Relaxed surfaces of Ti3GeN (Cmcm)

Miller indices refer to the conventional cell with roughly a = 3.2 Å, b = 10.5 Å, c = 8.1 Å. A slab's termination, or an adsorbate's site, needn't be the most stable one. Unless it was free, the lattice is the bulk crystal's, which may come from another functional.

A (130) slab (8 Ge, 8 N and 24 Ti atoms), relaxed in r2SCAN:
40
Lattice="7.0651 0 0 0 8.0666 0 0 0 22.8541" pbc="T T F"
Ge 1.989 6.05 7.222
Ti 6.913 4.46 7.741
Ti 4.525 6.05 7.745
Ti 6.913 7.639 7.741
N 4.917 0.013 7.901
N 4.917 4.02 7.901
Ge 0.865 2.017 7.997
Ti 2.92 0.375 8.238
Ti 2.92 3.659 8.238
Ti 5.322 2.017 8.353
Ge 6.874 6.05 9.71
Ti 2.429 6.05 9.911
Ti 4.838 4.393 10.047
Ti 4.838 7.707 10.047
N 2.785 0.014 10.277
N 2.785 4.02 10.277
Ti 0.757 0.42 10.458
Ti 0.757 3.614 10.458
Ti 3.21 2.017 10.616
Ge 5.808 2.017 10.823
Ge 4.699 6.05 12.031
Ti 0.232 6.05 12.238
Ti 2.685 4.453 12.397
Ti 2.685 7.647 12.397
N 0.656 4.047 12.577
N 0.656 8.053 12.577
Ti 5.669 0.359 12.807
Ti 5.669 3.674 12.807
Ti 1.013 2.017 12.943
Ge 3.633 2.017 13.144
Ti 5.185 6.05 14.501
Ti 0.522 4.408 14.616
Ti 0.522 7.692 14.616
Ge 2.577 6.05 14.857
N 5.589 4.047 14.953
N 5.589 8.053 14.953
Ti 3.594 0.427 15.113
Ti 5.981 2.017 15.109
Ti 3.594 3.606 15.113
Ge 1.453 2.017 15.632

A (130) slab with O added as an adsorbate (8 Ge, 8 N, 1 O and 24 Ti atoms), relaxed in r2SCAN with the first 20 atoms held:
41
Lattice="7.0651 0 0 0 8.0666 0 0 0 22.8541" pbc="T T F"
Ge 1.989 6.05 5.972
Ti 6.913 4.46 6.491
Ti 4.525 6.05 6.495
Ti 6.913 7.639 6.491
N 4.917 0.013 6.651
Ge 0.865 2.017 6.747
N 4.917 4.02 6.651
Ti 2.92 0.375 6.988
Ti 2.92 3.659 6.988
Ti 5.322 2.017 7.103
Ge 6.874 6.05 8.46
Ti 2.429 6.05 8.661
Ti 4.838 4.393 8.797
Ti 4.838 7.707 8.797
N 2.785 0.014 9.027
N 2.785 4.02 9.027
Ti 0.757 0.42 9.208
Ti 0.757 3.614 9.208
Ti 3.21 2.017 9.366
Ge 5.808 2.017 9.573
Ge 4.705 6.05 10.793
Ti 0.232 6.05 10.98
Ti 2.682 4.457 11.128
Ti 2.682 7.642 11.128
N 0.644 4.046 11.327
N 0.644 8.054 11.327
Ti 5.656 0.383 11.572
Ti 5.656 3.651 11.572
Ti 0.981 2.017 11.665
Ge 3.581 2.017 11.888
Ti 5.18 6.05 13.262
Ti 0.567 4.403 13.366
Ti 0.567 7.697 13.366
N 5.657 4.08 13.647
Ge 2.611 6.05 13.644
N 5.657 8.021 13.647
Ti 3.648 0.517 13.956
Ti 5.999 2.017 13.96
Ti 3.648 3.517 13.956
Ge 1.381 2.017 14.339
O 4.373 2.017 14.98

A (130) slab with C added as an adsorbate (1 C, 8 Ge, 8 N and 24 Ti atoms), relaxed in r2SCAN with the first 20 atoms held:
41
Lattice="7.0651 0 0 0 8.0666 0 0 0 22.8541" pbc="T T F"
Ge 1.989 6.05 5.972
Ti 6.913 4.46 6.491
Ti 4.525 6.05 6.495
Ti 6.913 7.639 6.491
N 4.917 0.013 6.651
Ge 0.865 2.017 6.747
N 4.917 4.02 6.651
Ti 2.92 0.375 6.988
Ti 2.92 3.659 6.988
Ti 5.322 2.017 7.103
Ge 6.874 6.05 8.46
Ti 2.429 6.05 8.661
Ti 4.838 4.393 8.797
Ti 4.838 7.707 8.797
N 2.785 0.014 9.027
N 2.785 4.02 9.027
Ti 0.757 0.42 9.208
Ti 0.757 3.614 9.208
Ti 3.21 2.017 9.366
Ge 5.808 2.017 9.573
Ge 4.712 6.05 10.779
Ti 0.253 6.05 11
Ti 2.689 4.439 11.104
Ti 2.689 7.661 11.104
N 0.647 0.003 11.341
N 0.647 4.03 11.341
Ti 5.659 0.37 11.577
Ti 5.659 3.663 11.577
Ti 1.029 2.017 11.695
Ge 3.622 2.017 11.888
Ti 5.21 6.05 13.234
Ti 0.533 4.358 13.381
Ti 0.533 7.741 13.381
Ge 2.524 6.05 13.523
N 5.606 4.068 13.696
N 5.606 8.032 13.696
Ti 3.609 0.326 13.924
Ti 3.609 3.708 13.924
Ti 5.802 2.017 14.069
Ge 1.452 2.017 14.409
C 3.754 2.017 14.86

A (130) slab (10 Ge, 10 N and 30 Ti atoms), relaxed in r2SCAN:
50
Lattice="7.0667 0 0 0 8.0661 0 0 0 25.1992" pbc="T T F"
Ge 2.002 6.05 7.201
Ti 4.537 6.05 7.737
Ti 6.92 4.474 7.761
Ti 6.92 7.625 7.761
N 4.925 0.016 7.91
N 4.925 4.017 7.91
Ge 0.866 2.017 8.012
Ti 2.927 0.371 8.219
Ti 2.927 3.662 8.219
Ti 5.334 2.017 8.385
Ge 6.876 6.05 9.743
Ti 2.418 6.05 9.879
Ti 4.838 4.398 10.051
Ti 4.838 7.701 10.051
N 2.784 0.015 10.248
N 2.784 4.018 10.248
Ti 0.744 0.426 10.446
Ti 0.744 3.607 10.446
Ti 3.204 2.017 10.583
Ge 5.797 2.017 10.868
Ge 4.748 6.05 12.065
Ti 2.683 4.412 12.308
Ti 0.286 6.05 12.284
Ti 2.683 7.687 12.308
N 0.658 0 12.6
N 0.658 4.033 12.6
Ti 5.7 0.379 12.891
Ti 1.03 2.017 12.916
Ti 5.7 3.654 12.891
Ge 3.635 2.017 13.134
Ge 2.586 6.05 14.331
Ti 5.179 6.05 14.616
Ti 0.572 4.459 14.753
Ti 0.572 7.64 14.753
N 5.6 4.048 14.952
N 5.6 8.051 14.952
Ti 3.545 0.365 15.149
Ti 3.545 3.668 15.149
Ti 5.965 2.017 15.32
Ge 1.507 2.017 15.456
Ti 3.049 6.05 16.814
Ti 5.456 4.404 16.981
Ti 5.456 7.695 16.981
Ge 0.451 6.05 17.187
N 3.458 4.049 17.29
N 3.458 8.05 17.29
Ti 1.463 0.441 17.438
Ti 1.463 3.592 17.438
Ti 3.847 2.017 17.462
Ge 6.381 2.017 17.998

A (011) slab (8 Ge, 8 N and 24 Ti atoms), relaxed in r2SCAN:
40
Lattice="3.1724 0 0 0 13.2001 0 0 0 26.8451" pbc="T T F"
Ti 0 12.284 7.453
Ti 1.586 10.004 7.563
Ti 0 2.884 8.333
Ge 1.586 0.814 8.559
N 1.586 4.167 8.555
Ge 1.586 7.552 8.573
N 0 10.716 8.67
Ti 0 5.455 9.093
Ti 1.586 11.603 9.77
Ti 0 9.149 9.978
Ti 1.586 3.35 10.563
Ti 0 0.876 10.69
Ti 1.586 6.995 11.284
N 1.586 1.698 11.802
Ge 0 4.973 11.806
N 0 8.263 11.843
Ge 0 11.603 11.866
Ti 1.586 9.556 12.355
Ti 0 2.504 12.942
Ti 1.586 0.062 13.112
Ti 0 7.416 13.733
Ti 1.586 4.974 13.903
Ti 0 11.122 14.49
Ge 1.586 2.504 15.039
N 0 5.78 15.043
Ge 1.586 9.075 14.979
N 1.586 12.415 15.002
Ti 0 0.482 15.562
Ti 1.586 6.602 16.155
Ti 0 4.128 16.282
Ti 1.586 11.529 16.867
Ti 0 9.075 17.075
Ti 1.586 2.023 17.753
N 1.586 9.962 18.175
N 0 3.311 18.29
Ge 0 6.664 18.286
Ge 0 13.126 18.272
Ti 1.586 4.594 18.512
Ti 0 10.673 19.282
Ti 1.586 8.394 19.392

A (001) slab (4 Ge, 4 N and 12 Ti atoms), relaxed in r2SCAN with the first 7 atoms held:
20
Lattice="3.1724 0 0 1.5862 5.2245 0 0 0 29.2018" pbc="T T F"
Ti 1.586 1.325 13.014
N 0 0 13.4
Ti 3.172 3.899 13.786
Ti 3.172 0.511 15.416
Ge 1.586 2.571 15.416
Ti 3.172 3.899 17.047
N 0 0 17.433
Ge 1.586 2.594 7.224
Ti 3.172 0.517 7.465
Ti 3.172 3.865 8.946
N 1.586 5.219 9.382
Ti 1.586 1.32 9.754
Ge 3.172 2.654 11.38
Ti 1.586 4.712 11.382
Ti 1.586 1.332 17.798
Ti 1.586 4.724 19.45
Ge 3.172 2.62 19.451
Ti 1.586 1.303 21.108
N 1.586 5.209 21.575
Ti 3.172 3.907 21.74

A (133) slab (12 Ge, 12 N and 36 Ti atoms), relaxed in r2SCAN with the first 25 atoms held:
60
Lattice="7.0667 0 0 -0.6582 10.7036 0 0 0 25.6693" pbc="T T F"
Ti 2.514 8.914 10.885
Ge 5.105 8.772 11.047
Ge 1.961 3.385 11.088
N 0 6.079 11.067
Ti 4.553 3.243 11.25
Ti 5.019 6.185 11.532
Ti 0.088 10.184 11.908
Ti 4.842 0.431 11.994
N 2.136 10.659 11.951
Ti -0.088 4.43 12.37
Ti 0.378 7.372 12.652
N 4.931 4.537 12.835
Ge 2.969 7.231 12.814
Ge 6.892 1.843 12.855
Ti 2.416 1.702 13.017
Ti 2.883 4.643 13.3
Ti 5.019 8.643 13.676
N 0 9.118 13.718
Ti 2.048 9.593 13.761
Ti 4.842 2.888 14.137
Ti 5.309 5.83 14.42
Ge 4.756 0.301 14.623
N 2.794 2.995 14.602
Ge 0.833 5.689 14.581
Ti 0.28 0.16 14.784
Ge 3.202 1.206 7.383
Ti 0.626 1.319 7.618
Ti 2.17 9.376 8.181
N 0.04 3.034 8.387
Ti 5.078 2.56 8.485
Ti 2.081 3.39 8.561
Ti 4.06 7.489 8.966
Ti 4.572 10.449 9.082
Ge 4.213 4.918 9.151
N 2.103 7.629 9.239
Ge 0.112 10.246 9.332
Ti 6.748 4.664 9.566
Ti 0.128 7.69 9.827
Ti 2.838 1.022 10.108
N 4.922 1.464 10.202
Ti -0.072 1.894 10.273
Ti 2.091 5.954 10.482
Ti 0.704 3.118 15.187
Ti 2.871 7.168 15.393
N 4.93 7.613 15.477
Ti -0.073 8.047 15.581
Ti 2.662 1.376 15.827
Ti 3.122 4.401 16.103
Ge 1.991 9.521 16.328
N 0.705 1.426 16.422
Ge 5.65 4.149 16.514
Ti 4.583 9.339 16.701
Ti 5.808 1.547 16.751
Ti 0.733 5.639 17.098
Ti 4.782 6.521 17.187
N 2.763 6.03 17.281
Ti -0.059 10.401 17.573
N 5.863 0.07 17.905
Ti 2.198 7.753 18.049
Ge -0.342 7.752 18.299

A (132) slab (12 Ge, 12 N and 36 Ti atoms), relaxed in r2SCAN:
60
Lattice="7.0667 0 0 -2.7944 9.3309 0 0 0 26.2695" pbc="T T F"
Ge 3.146 1.618 7.375
Ti 0.607 1.584 7.612
Ti 3.933 7.963 7.762
N 0.05 3.47 8.029
Ti 5.107 3.034 8.22
Ti 2.061 3.899 8.156
N 2.103 8.127 8.209
Ge 4.209 5.494 8.41
Ti 0.158 8.438 8.521
Ti -0.333 5.289 8.888
Ti 5.305 0.43 9.339
Ge 0.861 0.208 9.62
Ti 2.085 6.717 9.623
N 0.022 6.955 10.039
Ti 2.869 1.841 10.078
N 4.926 2.318 10.128
Ti -0.066 2.724 10.12
Ti -2.041 7.116 10.467
Ge 1.955 4.329 10.651
Ti 4.549 4.247 10.789
Ti 0.375 8.544 11.362
Ge 2.981 8.428 11.584
Ti -0.09 5.609 11.717
N 2.795 1.121 12.101
Ti 4.831 1.601 12.074
N 4.932 5.799 12.121
Ti 0.74 0.663 12.191
Ti 2.887 5.993 12.55
Ge -0.179 3.142 12.683
Ti 2.421 3.036 12.85
Ti -1.763 7.373 13.42
Ge 0.837 7.267 13.586
Ti 4.838 4.415 13.719
Ti 2.712 0.415 14.079
N 2.793 4.61 14.149
Ti 2.894 8.808 14.196
N -2.137 9.287 14.169
Ti 0.748 4.8 14.552
Ge 4.744 1.98 14.686
Ti 0.283 1.865 14.907
Ti 3.176 6.162 15.481
Ge -1.296 6.08 15.619
Ti 2.699 3.293 15.803
Ti 0.724 7.685 16.15
N 2.799 8.09 16.142
N 0.636 3.453 16.23
Ti -2.211 8.568 16.192
Ge 2.592 0.869 16.649
Ti 5.64 3.692 16.646
Ti 5.215 0.648 16.931
Ti 0.991 5.12 17.381
Ti 0.5 1.971 17.748
Ge 3.516 4.915 17.859
Ti 2.618 7.375 18.05
N 5.622 2.281 18.061
Ti -1.403 6.51 18.113
N 0.608 6.939 18.241
Ti 3.792 2.446 18.508
Ti 0.051 8.825 18.658
Ge -2.488 8.79 18.894

A (012) slab (12 Ge, 12 N and 36 Ti atoms), relaxed in r2SCAN:
60
Lattice="3.1724 0 0 0 22.4005 0 0 0 25.9582" pbc="T T F"
Ge 0 0.524 7.359
Ti 1.586 7.19 7.673
N 0 8.339 8.136
N 0 19.579 8.169
Ti 1.586 2.33 8.305
Ti 1.586 18.281 8.307
Ti 1.586 20.984 8.347
Ti 1.586 14.292 8.516
Ti 1.586 9.388 9.04
Ge 1.586 5.047 9.057
Ge 0 16.296 9.064
Ti 0 12.066 9.318
Ti 0 7.092 9.987
Ti 0 0.621 10.103
N 1.586 13.138 10.129
N 1.586 1.985 10.274
Ti 0 19.327 10.322
Ti 0 3.365 10.407
Ti 0 14.31 10.914
Ge 0 10.027 11.073
Ti 1.586 16.954 11.105
Ge 1.586 21.206 11.109
Ti 1.586 12 11.847
Ti 1.586 5.477 11.894
N 0 18.059 11.949
N 0 6.847 12.041
Ti 1.586 8.222 12.191
Ti 1.586 1.727 12.318
Ti 1.586 19.142 12.836
Ge 1.586 14.883 12.924
Ge 0 3.678 13.035
Ti 0 21.819 13.122
Ti 0 16.834 13.641
Ti 0 10.339 13.767
N 1.586 11.714 13.918
N 1.586 0.502 14.009
Ti 0 6.561 14.111
Ti 0 13.084 14.064
Ge 0 19.756 14.849
Ti 0 1.607 14.853
Ge 1.586 8.534 14.885
Ti 1.586 4.251 15.044
Ti 1.586 15.196 15.551
Ti 1.586 21.634 15.637
N 0 16.576 15.684
N 0 5.423 15.829
Ti 1.586 17.939 15.855
Ti 1.586 11.469 15.971
Ti 1.586 6.495 16.64
Ge 1.586 2.265 16.894
Ti 0 9.173 16.918
Ge 0 13.514 16.902
Ti 0 4.269 17.442
Ti 0 19.977 17.612
Ti 0 0.28 17.651
Ti 0 16.231 17.653
N 1.586 10.222 17.822
N 1.586 21.383 17.789
Ti 0 11.371 18.285
Ge 1.586 18.037 18.6

A (113) slab (12 Ge, 12 N and 36 Ti atoms), relaxed in r2SCAN with the first 22 atoms held:
60
Lattice="5.4599 0 0 2.7648 12.1653 0 0 0 26.3716" pbc="T T F"
Ti 7.792 11.119 10.971
N 6.382 7.621 11.375
Ti 4.971 4.122 11.78
Ti 0.807 1.506 11.92
Ti 1.729 5.94 12.348
N 4.538 0.402 12.382
Ge 2.539 3.434 12.39
Ti 4.653 7.029 12.415
Ge 3.843 9.535 12.374
Ti 5.574 11.463 12.844
Ti 6.871 8.846 12.983
N 5.46 5.348 13.388
Ti 4.049 1.85 13.793
Ti 2.65 11.399 13.932
Ge 1.617 1.162 14.402
Ti 6.267 3.668 14.361
Ti 3.731 4.756 14.428
Ge 2.921 7.262 14.387
N 6.382 10.295 14.394
Ti 4.653 9.191 14.857
Ti 5.949 6.574 14.996
N 4.538 3.076 15.401
N 2.737 11.962 7.638
Ti 6.807 8.543 7.924
Ge 4.175 8.015 7.995
Ti 2.452 5.902 8.052
Ge 2.982 2.108 8.186
Ti 3.588 10.501 8.431
Ti 6.527 11.632 8.432
N 6.337 4.932 8.56
Ti 0.57 1.214 8.844
Ti 4.68 3.897 8.932
N 7.305 9.914 9.36
Ti 5.793 6.532 9.67
Ti 1.777 3.754 9.907
N 5.5 2.664 10.331
Ti 2.658 8.204 10.347
Ge 3.476 5.721 10.384
Ti 5.551 9.31 10.363
Ge 4.765 11.85 10.356
Ti 3.764 1.583 10.781
Ti 5.898 11.738 15.803
Ti 7.182 9.117 15.955
Ti 5.389 1.393 16.402
Ti 2.793 2.497 16.425
Ge 1.981 4.985 16.398
N 5.429 8.032 16.44
Ge 3.463 11.015 16.401
Ti 3.654 6.982 16.909
Ti 5.107 4.182 17.1
N 3.627 0.805 17.369
Ti 4.957 9.499 17.83
Ti 6.234 6.795 17.86
N 4.554 5.779 18.232
Ti 1.887 0.213 18.298
Ti 7.224 11.314 18.307
Ge 2.406 8.731 18.591
Ge 1.215 2.648 18.723
Ti 3.001 4.758 18.724
Ti 4.115 2.035 18.887

A (023) slab (10 Ge, 10 N and 30 Ti atoms), relaxed in r2SCAN with the first 20 atoms held:
50
Lattice="3.1724 0 0 1.5862 17.6272 0 0 0 26.9868" pbc="T T F"
N 1.586 12.091 11.515
Ge 3.172 8.881 12.131
Ti 1.586 0.486 12.347
Ti 1.586 4.245 12.447
Ti 3.172 13.092 12.465
N 3.172 5.6 12.71
Ti 1.586 6.955 12.974
Ti 1.586 15.734 12.956
Ti 1.586 10.713 13.074
Ge 3.172 2.318 13.289
N 3.172 16.736 13.906
Ge 1.586 13.527 14.522
Ti 3.172 5.132 14.737
Ti 3.172 8.89 14.838
Ti 3.172 0.111 14.855
N 1.586 10.245 15.101
Ti 1.586 2.753 15.347
Ti 3.172 11.6 15.364
Ti 3.172 15.359 15.465
Ge 1.586 6.963 15.68
Ge 1.586 17.401 7.334
Ti 3.172 8.731 7.68
Ti 3.172 12.683 7.873
N 1.586 13.989 7.859
Ti 3.172 15.37 8.149
Ti 1.586 6.506 8.171
Ti 1.586 1.496 8.442
Ge 1.586 10.654 8.455
N 3.172 7.391 9.152
Ge 1.586 4.193 9.538
Ti 1.586 13.511 9.982
Ti 1.586 8.458 10.073
Ti 1.586 17.245 10.065
N 1.586 0.97 10.355
Ti 3.172 11.091 10.549
Ti 3.172 2.341 10.632
Ti 3.172 6.051 10.696
Ge 3.172 15.329 10.902
N 3.172 3.787 16.286
Ge 1.586 0.583 16.934
Ti 1.586 9.701 17.089
Ti 1.586 4.757 17.239
Ti 1.586 13.56 17.266
N 3.172 14.91 17.579
Ti 1.586 16.218 17.564
Ti 3.172 2.468 17.759
Ti 3.172 7.342 17.773
Ge 3.172 11.585 18.154
N 1.586 8.291 18.807
Ti 3.172 9.365 19.393

A (025) slab (14 Ge, 14 N and 42 Ti atoms), relaxed in r2SCAN with the first 25 atoms held:
70
Lattice="3.1724 0 0 1.5862 27.3393 0 0 0 25.5012" pbc="T T F"
Ge 3.172 23.097 10.852
Ti 3.172 9.877 10.991
N 1.586 3.802 11.226
Ti 1.586 25.066 11.46
Ge 1.586 11.846 11.599
Ti 3.172 4.954 11.986
Ti 1.586 7.642 12.007
Ti 1.586 18.587 11.974
N 3.172 19.968 11.996
Ti 1.586 21.348 12.018
Ge 3.172 0.75 12.394
Ti 1.586 14.869 12.533
N 3.172 8.794 12.767
Ti 1.586 2.719 13.002
Ge 3.172 16.838 13.14
Ti 1.586 9.946 13.527
Ti 3.172 12.633 13.549
Ti 3.172 23.579 13.516
N 1.586 24.959 13.538
Ti 3.172 26.34 13.56
Ge 1.586 5.742 13.935
Ti 3.172 19.861 14.074
N 1.586 13.786 14.308
Ti 3.172 7.71 14.543
Ge 1.586 21.83 14.682
N 1.586 5.069 7.287
Ti 3.172 3.74 7.515
Ti 3.172 6.372 7.491
Ti 1.586 20.044 7.615
Ge 3.172 13.271 7.737
N 3.172 21.214 8.022
Ti 1.586 27.178 8.02
Ge 1.586 1.861 8.473
Ti 1.586 15.166 8.515
N 3.172 10.018 8.834
Ti 1.586 8.664 8.894
Ti 1.586 11.416 8.897
Ti 1.586 22.315 8.866
Ti 3.172 25.003 8.943
Ge 1.586 17.978 9.109
Ti 1.586 4.92 9.476
N 1.586 26.128 9.7
Ti 3.172 20.065 9.929
Ge 3.172 6.909 10.073
Ti 3.172 13.608 10.448
Ti 3.172 27.334 10.426
Ti 3.172 2.644 10.458
N 1.586 14.982 10.493
Ti 3.172 16.376 10.533
Ti 3.172 1.223 14.999
N 1.586 2.614 15.043
Ti 3.172 3.994 15.093
Ti 3.172 14.96 15.106
Ti 1.586 17.593 15.093
Ge 3.172 10.783 15.536
Ti 1.586 24.856 15.608
N 3.172 18.77 15.845
Ti 1.586 12.821 16.011
Ge 3.172 26.949 16.422
Ti 1.586 8.881 16.476
Ti 1.586 19.889 16.589
Ti 1.586 6.187 16.66
N 3.172 7.598 16.715
Ti 3.172 22.599 16.674
Ti 1.586 2.423 17.019
Ge 1.586 15.579 17.129
Ti 3.172 17.632 17.494
N 1.586 23.703 17.512
Ge 3.172 4.319 17.808
Ti 3.172 24.878 17.912

A (112) slab (20 Ge, 20 N and 60 Ti atoms), relaxed in r2SCAN:
100
Lattice="10.2625 0 0 -1.9613 10.7423 0 0 0 26.8267" pbc="T T F"
N 5.054 0.212 7.629
N 10.132 0.014 7.695
Ge 1.694 3.008 7.757
Ge 0.63 8.086 7.806
Ti 3.812 1.558 8.107
Ti 2.837 6.871 8.16
Ti 6.651 0.777 8.457
Ti 9.7 1.647 8.525
Ti 5.742 6.024 8.527
Ti 8.578 7.013 8.595
Ti -0.397 10.42 8.574
Ti 0.575 5.17 8.7
Ti 8.038 4.323 8.76
Ti 7.082 9.683 8.781
Ge 5.746 3.18 8.915
Ge 4.84 8.401 8.924
Ti 2.467 9.744 8.99
Ti 3.399 4.419 9.198
N 3.153 0.566 9.733
N 8.329 0.589 9.743
N 7.316 5.934 9.817
N 2.157 5.957 9.817
Ti 1.888 2.109 10.4
Ge -0.338 3.468 10.395
Ge -1.336 8.834 10.39
Ti 0.901 7.49 10.469
Ti 4.782 1.403 10.838
Ti 3.809 6.767 10.842
Ti 7.62 2.231 10.86
Ti 6.625 7.579 10.901
Ti 5.055 10.248 11.024
Ti 9.884 0.377 11.143
Ti 6.029 4.857 11.089
Ti 8.905 5.745 11.129
Ti 1.506 5.028 11.544
Ti 0.545 10.382 11.488
Ge 3.771 3.654 11.619
Ge 2.806 9.043 11.571
N 1.226 1.162 12.177
N 6.345 1.151 12.176
N 0.229 6.549 12.213
N 5.354 6.525 12.211
Ge 7.924 4.018 12.797
Ge 6.935 9.384 12.802
Ti -0.066 2.675 12.874
Ti -1.05 8.059 12.898
Ti 2.801 1.935 13.286
Ti 5.656 2.783 13.313
Ti 1.835 7.329 13.302
Ti 4.669 8.172 13.336
Ti 5.069 0.093 13.491
Ti 7.903 0.936 13.525
Ti 4.082 5.482 13.514
Ti 6.936 6.33 13.54
Ti 0.525 0.206 13.928
Ge 1.814 4.247 14.029
Ti -0.459 5.59 13.953
Ge 0.841 9.623 14.025
N 4.384 1.74 14.616
N 9.509 1.716 14.613
N 8.512 7.103 14.649
N 3.393 7.114 14.651
Ge 5.967 4.611 15.208
Ti 8.232 3.237 15.282
Ti 7.232 8.625 15.338
Ge 4.971 9.964 15.255
Ti 0.833 2.519 15.698
Ti 3.709 3.408 15.737
Ti -0.146 7.888 15.683
Ti 2.722 8.759 15.803
Ti 3.113 0.686 15.925
Ti 5.929 1.498 15.985
Ti 2.118 6.034 15.967
Ti 4.956 6.862 15.988
Ti 8.836 0.775 16.358
Ge -0.187 4.797 16.431
Ti 7.85 6.156 16.427
Ge -1.151 10.173 16.436
N 2.422 2.331 17.01
N 7.581 2.308 17.01
N 1.409 7.676 17.084
N 6.585 7.699 17.093
Ti 6.339 3.845 17.628
Ti 5.31 9.263 17.836
Ge 3.992 5.085 17.912
Ge 2.937 10.606 17.903
Ti 0.694 9.324 18.045
Ti 9.162 3.095 18.127
Ti 1.7 3.942 18.066
Ti 1.16 1.252 18.232
Ti 3.996 2.241 18.3
Ti 0.037 6.618 18.302
Ti 8.173 8.587 18.252
Ti 3.087 7.488 18.37
Ti 6.9 1.394 18.667
Ti 5.925 6.707 18.72
Ge 9.108 0.179 19.021
Ge 8.044 5.257 19.07
N -0.394 8.251 19.132
N 4.683 8.053 19.198

A (152) slab (14 Ge, 14 N and 42 Ti atoms), relaxed in r2SCAN:
70
Lattice="9.4971 0 0 -4.1987 8.7889 0 0 0 25.1278" pbc="T T F"
Ge -2.672 6.197 7.295
Ti 7.454 3.529 7.521
Ti 0.308 1.748 7.588
N -0.046 3.716 7.732
Ge 2.851 1.499 7.818
Ti 0.7 8.613 7.841
Ti 4.5 7.614 7.92
N 2.592 8.111 7.92
Ti 1.947 3.923 8.259
Ti -0.357 5.654 8.301
Ge 4.171 5.242 8.89
Ti 7.201 0.997 8.955
Ti 4.815 2.648 9.02
Ti -2.013 7.911 9.219
N 0.024 7.402 9.331
N 6.833 3.012 9.381
Ti 2.103 6.865 9.418
Ge 0.13 0.579 9.778
Ti -0.598 3.207 9.794
Ti 6.625 5.033 9.803
Ti 2.159 2.047 10.52
Ti 4.537 0.266 10.59
Ge 1.451 4.657 10.633
Ti 4.791 7.099 10.836
N 4.209 2.289 10.941
N -2.638 6.737 10.93
Ti -0.599 6.29 11.038
Ti 6.273 2.573 11.34
Ti 3.937 4.334 11.386
Ge 2.778 8.714 11.359
Ti -2.388 8.411 12.109
Ti -0.495 1.362 12.22
Ge -1.181 3.993 12.194
Ti 2.137 6.447 12.502
N 1.549 1.622 12.564
Ti 6.26 5.586 12.626
N 4.199 6.017 12.564
Ti 3.594 1.883 12.908
Ge 0.081 8.041 12.933
Ti 1.288 3.623 13.019
Ti 4.461 7.699 13.742
Ti 6.323 0.671 13.787
Ge 5.619 3.319 13.769
Ti -0.5 5.743 14.09
N 8.387 0.955 14.187
N 1.538 5.296 14.198
Ti 3.606 4.934 14.291
Ti 8.059 2.978 14.538
Ge -2.551 7.376 14.494
Ti 0.94 1.197 14.608
Ti 3.697 0.037 15.333
Ti 1.773 7 15.325
Ge 2.969 2.665 15.35
N 5.763 0.232 15.747
Ti 6.294 5.168 15.71
N -1.124 4.632 15.796
Ti 0.913 4.123 15.909
Ti 7.781 0.596 16.108
Ti 5.395 2.248 16.173
Ge 4.226 6.791 16.237
Ti -0.743 6.379 16.826
Ti -3.046 8.11 16.868
N 5.805 3.923 17.208
Ti 3.897 4.419 17.208
Ge 0.248 1.745 17.309
Ti 7.698 3.421 17.287
N -1.053 8.317 17.396
Ti 2.791 1.497 17.54
Ti 0.944 8.504 17.606
Ge 1.572 5.837 17.833
